Relaxed structures: NbNi4P2

Films of NbNi4P2 with (001) faces were cut to different thicknesses. Each has the bulk's composition, and bare surfaces. Indices refer to the conventional cell of the ordered crystal (P42/mnm). The in-plane lattice was held at the bulk's, and all atoms relaxed.

NbNi4P2 (P42/mnm), relaxed in PBEsol:
{"group": "P4_2/mnm", "cell": {"a": 6.767, "c": 3.501}, "sites": [["Nb", "2a", 0, 0, 0], ["Ni", "8i", 0.0826, 0.3313, 0.5], ["P", "4f", 0.2208, 0.7792, 0.5]]}

The (001) surface of NbNi4P2 (P42/mnm), 3.5 Å film, relaxed in r2SCAN:
14
Lattice="6.7957 0 0 0 6.7957 0 0 0 14.7507" pbc="T T F"
P 1.8 1.8 6.368
P 4.996 4.996 6.368
Ni 3.936 1.155 6.558
Ni 5.641 2.86 6.558
Ni 1.155 3.936 6.558
Ni 2.86 5.641 6.558
Nb 0 0 7.108
Nb 3.398 3.398 7.643
Ni 2.243 0.538 8.193
Ni 0.538 2.243 8.193
Ni 6.257 4.553 8.193
Ni 4.553 6.257 8.193
P 5.198 1.598 8.382
P 1.598 5.198 8.382

The (001) surface of NbNi4P2 (P42/mnm), 3.5 Å film, relaxed in PBEsol:
14
Lattice="6.7667 0 0 0 6.7667 0 0 0 14.7507" pbc="T T F"
P 1.792 1.792 6.383
P 4.974 4.974 6.383
Ni 3.931 1.134 6.548
Ni 5.633 2.836 6.548
Ni 1.134 3.931 6.548
Ni 2.836 5.633 6.548
Nb 0 0 7.097
Nb 3.383 3.383 7.654
Ni 2.249 0.548 8.202
Ni 0.548 2.249 8.202
Ni 6.219 4.517 8.202
Ni 4.517 6.219 8.202
P 5.176 1.591 8.368
P 1.591 5.176 8.368

The (001) surface of NbNi4P2 (P42/mnm), 5.3 Å film, relaxed in r2SCAN:
21
Lattice="6.7957 0 0 0 6.7957 0 0 0 16.5014" pbc="T T F"
P 1.857 1.857 6.41
P 4.939 4.939 6.41
Ni 3.931 1.123 6.557
Ni 5.672 2.865 6.557
Ni 1.123 3.931 6.557
Ni 2.865 5.672 6.557
Nb 0 0 6.883
Ni 2.275 0.584 8.251
P 5.233 1.563 8.251
Ni 0.584 2.275 8.251
Nb 3.398 3.398 8.251
Ni 6.212 4.52 8.251
P 1.563 5.233 8.251
Ni 4.52 6.212 8.251
Nb 0 0 9.618
Ni 3.931 1.123 9.944
Ni 5.672 2.865 9.944
Ni 1.123 3.931 9.944
Ni 2.865 5.672 9.944
P 1.857 1.857 10.091
P 4.939 4.939 10.091

The (001) surface of NbNi4P2 (P42/mnm), 5.3 Å film, relaxed in PBEsol:
21
Lattice="6.7667 0 0 0 6.7667 0 0 0 16.5014" pbc="T T F"
P 1.847 1.847 6.412
P 4.92 4.92 6.412
Ni 3.924 1.111 6.55
Ni 5.656 2.843 6.55
Ni 1.111 3.924 6.55
Ni 2.843 5.656 6.55
Nb 0 0 6.877
Ni 2.275 0.592 8.251
P 5.214 1.553 8.251
Ni 0.592 2.275 8.251
Nb 3.383 3.383 8.251
Ni 6.175 4.492 8.251
P 1.553 5.214 8.251
Ni 4.492 6.175 8.251
Nb 0 0 9.624
Ni 3.924 1.111 9.952
Ni 5.656 2.843 9.952
Ni 1.111 3.924 9.952
Ni 2.843 5.656 9.952
P 1.847 1.847 10.09
P 4.92 4.92 10.09

The (001) surface of NbNi4P2 (P42/mnm), 7.0 Å film, relaxed in r2SCAN:
28
Lattice="6.7957 0 0 0 6.7957 0 0 0 18.2522" pbc="T T F"
P 1.834 1.834 6.416
P 4.962 4.962 6.416
Ni 3.917 1.13 6.556
Ni 5.666 2.879 6.556
Ni 1.13 3.917 6.556
Ni 2.879 5.666 6.556
Nb 0 0 6.841
P 5.273 1.523 8.209
P 1.523 5.273 8.209
Ni 2.264 0.58 8.278
Ni 0.58 2.264 8.278
Nb 3.398 3.398 8.281
Ni 6.216 4.532 8.278
Ni 4.532 6.216 8.278
Nb 0 0 9.971
Ni 3.978 1.134 9.975
P 1.875 1.875 10.043
Ni 5.662 2.818 9.975
Ni 1.134 3.978 9.975
P 4.921 4.921 10.043
Ni 2.818 5.662 9.975
Nb 3.398 3.398 11.411
Ni 2.268 0.519 11.696
Ni 0.519 2.268 11.696
Ni 6.276 4.528 11.696
Ni 4.528 6.276 11.696
P 5.232 1.564 11.836
P 1.564 5.232 11.836

The (001) surface of NbNi4P2 (P42/mnm), 7.0 Å film, relaxed in PBEsol:
28
Lattice="6.7667 0 0 0 6.7667 0 0 0 18.2522" pbc="T T F"
P 1.83 1.83 6.422
P 4.937 4.937 6.422
Ni 3.911 1.118 6.552
Ni 5.649 2.856 6.552
Ni 1.118 3.911 6.552
Ni 2.856 5.649 6.552
Nb 0 0 6.83
P 5.26 1.507 8.212
P 1.507 5.26 8.212
Ni 2.26 0.584 8.277
Ni 0.584 2.26 8.277
Nb 3.383 3.383 8.262
Ni 6.183 4.507 8.277
Ni 4.507 6.183 8.277
Nb 0 0 9.99
Ni 3.967 1.123 9.975
P 1.876 1.876 10.04
Ni 5.643 2.8 9.975
Ni 1.123 3.967 9.975
P 4.89 4.89 10.04
Ni 2.8 5.643 9.975
Nb 3.383 3.383 11.423
Ni 2.265 0.527 11.7
Ni 0.527 2.265 11.7
Ni 6.239 4.501 11.7
Ni 4.501 6.239 11.7
P 5.213 1.553 11.831
P 1.553 5.213 11.831

The (001) surface of NbNi4P2 (P42/mnm), 8.8 Å film, relaxed in r2SCAN:
35
Lattice="6.7957 0 0 0 6.7957 0 0 0 20.0029" pbc="T T F"
P 1.837 1.837 6.423
P 4.959 4.959 6.423
Ni 3.917 1.131 6.554
Ni 5.664 2.878 6.554
Ni 1.131 3.917 6.554
Ni 2.878 5.664 6.554
Nb 0 0 6.843
P 5.267 1.529 8.218
Nb 3.398 3.398 8.236
P 1.529 5.267 8.218
Ni 2.256 0.567 8.276
Ni 0.567 2.256 8.276
Ni 6.229 4.54 8.276
Ni 4.54 6.229 8.276
Nb 0 0 10.001
Ni 3.973 1.141 10.001
P 1.932 1.932 10.001
Ni 5.655 2.823 10.001
Ni 1.141 3.973 10.001
P 4.864 4.864 10.001
Ni 2.823 5.655 10.001
Ni 2.256 0.567 11.726
Ni 0.567 2.256 11.726
Ni 6.229 4.54 11.726
Ni 4.54 6.229 11.726
P 5.267 1.529 11.785
Nb 3.398 3.398 11.767
P 1.529 5.267 11.785
Nb 0 0 13.16
Ni 3.917 1.131 13.449
Ni 5.664 2.878 13.449
Ni 1.131 3.917 13.449
Ni 2.878 5.664 13.449
P 1.837 1.837 13.58
P 4.959 4.959 13.58

The (001) surface of NbNi4P2 (P42/mnm), 8.8 Å film, relaxed in PBEsol:
35
Lattice="6.7667 0 0 0 6.7667 0 0 0 20.0029" pbc="T T F"
P 1.832 1.832 6.428
P 4.935 4.935 6.428
Ni 3.911 1.119 6.551
Ni 5.648 2.856 6.551
Ni 1.119 3.911 6.551
Ni 2.856 5.648 6.551
Nb 0 0 6.835
P 5.25 1.517 8.222
Nb 3.383 3.383 8.237
P 1.517 5.25 8.222
Ni 2.253 0.572 8.276
Ni 0.572 2.253 8.276
Ni 6.195 4.514 8.276
Ni 4.514 6.195 8.276
Nb 0 0 10.001
Ni 3.961 1.131 10.001
P 1.927 1.927 10.001
Ni 5.636 2.806 10.001
Ni 1.131 3.961 10.001
P 4.84 4.84 10.001
Ni 2.806 5.636 10.001
Ni 2.253 0.572 11.727
Ni 0.572 2.253 11.727
Ni 6.195 4.514 11.727
Ni 4.514 6.195 11.727
P 5.25 1.517 11.781
Nb 3.383 3.383 11.766
P 1.517 5.25 11.781
Nb 0 0 13.168
Ni 3.911 1.119 13.452
Ni 5.648 2.856 13.452
Ni 1.119 3.911 13.452
Ni 2.856 5.648 13.452
P 1.832 1.832 13.575
P 4.935 4.935 13.575
